Relaxed point defects in SbGeSe3 (P-31m)

Each is one defect in a periodic cell, named by the atoms that it adds and removes. Nearby atoms may have rearranged, and its site needn't be the most stable one. Unless it was free, the lattice is the bulk crystal's, which may come from another functional.

Se in place of one Sb atom (Ge10Sb9Se31, charge -4, atomic moments summing to 0.7 μB), loosely relaxed in r2SCAN+rVV10:
50
Lattice="-3.3855 5.8638 6.7839 -3.3855 -5.8638 6.7839 13.5418 0 6.7839" pbc="T T T"
Ge -0.066 -0.033 1.013
Se 2.102 0.069 1.968
Se -2.156 0.097 4.559
Se -2.07 3.865 4.722
Se 4.467 0.061 4.89
Se 1.017 -1.953 4.958
Se 1.141 2.041 4.968
Ge -0.054 0.051 5.627
Ge 6.715 0.031 5.656
Se -2.863 -2.445 6.279
Sb -0.035 4.039 6.673
Sb 3.298 -1.958 6.82
Sb 3.394 2.053 6.91
Sb -0.466 -3.515 7.003
Se -3.842 -0.555 7.972
Ge 6.71 0.005 8.068
Ge -0.07 0.082 8.072
Se -1.179 2.087 8.649
Se 2.208 -3.817 8.707
Se 5.45 -1.916 8.717
Se 2.241 0.145 8.72
Se 2.215 3.991 8.713
Se 8.93 -0.048 8.799
Se 5.56 1.985 8.785
Se -0.825 -1.878 9.129
Se -5.462 1.718 11.185
Se 1.01 2.077 11.629
Se 4.442 -3.869 11.683
Se 7.673 -2.003 11.658
Se -2.239 0.056 11.669
Se 4.454 3.899 11.715
Se 1.223 -1.884 11.806
Se 7.842 1.877 11.765
Se 4.508 0.039 11.907
Ge -0.017 0.076 12.406
Ge 6.813 -0.09 12.806
Sb 6.879 -3.862 13.448
Sb 10.199 1.671 13.387
Sb 3.435 -1.927 13.64
Sb 3.365 2.012 13.639
Sb 6.749 3.877 13.612
Ge -0.002 0.104 14.806
Se 5.717 -2.155 15.345
Ge 7.094 -0.031 15.296
Se 5.452 2.108 15.294
Se 9.012 3.801 15.335
Se 8.947 -3.985 15.356
Se 2.243 0.033 15.604
Se 4.607 -0.088 18.223
Ge 6.848 -0.068 18.923
